Relaxed crystal structures

AgPtO2 (P2/m), relaxed in HSE06:
{"group": "P2/m", "cell": {"a": 6.278, "b": 3.084, "c": 6.352, "beta": 117.9}, "sites": [["Ag", "1a", 0, 0, 0], ["Ag", "1c", 0, 0, 0.5], ["Pt", "1d", 0.5, 0, 0], ["Pt", "1h", 0.5, 0.5, 0.5], ["O", "2m", 0.2702, 0, 0.3687], ["O", "2n", 0.4214, 0.5, 0.7715]]}

Ba6AgO2 (C2/c), relaxed in HSE06:
{"group": "C2/c", "cell": {"a": 15.577, "b": 14.296, "c": 7.858, "beta": 104}, "sites": [["Ba", "8f", 0.1264, 0.2216, 0.1312], ["Ba", "8f", 0.1349, 0.4116, 0.6553], ["Ba", "8f", 0.153, 0.0571, 0.5714], ["Ag", "4e", 0, 0.4035, 0.25], ["O", "8f", 0.1999, 0.0797, 0.2801]]}

Ba6AgO2 (C2/m), relaxed in HSE06:
{"group": "C2/m", "cell": {"a": 16.472, "b": 3.915, "c": 12.836, "beta": 115.59}, "sites": [["Ag", "2a", 0, 0, 0], ["Ba", "4i", 0.1479, 0, 0.5045], ["Ba", "4i", 0.6625, 0, 0.2244], ["Ba", "4i", 0.6152, 0, 0.8712], ["O", "4i", 0.2391, 0, 0.3878]]}

Ba2O (R-3m), no spin, relaxed in HSE06:
{"group": "R-3m", "cell": {"a": 4.002, "c": 21.51}, "sites": [["O", "3a", 0, 0, 0], ["Ba", "6c", 0, 0, 0.2634]]}
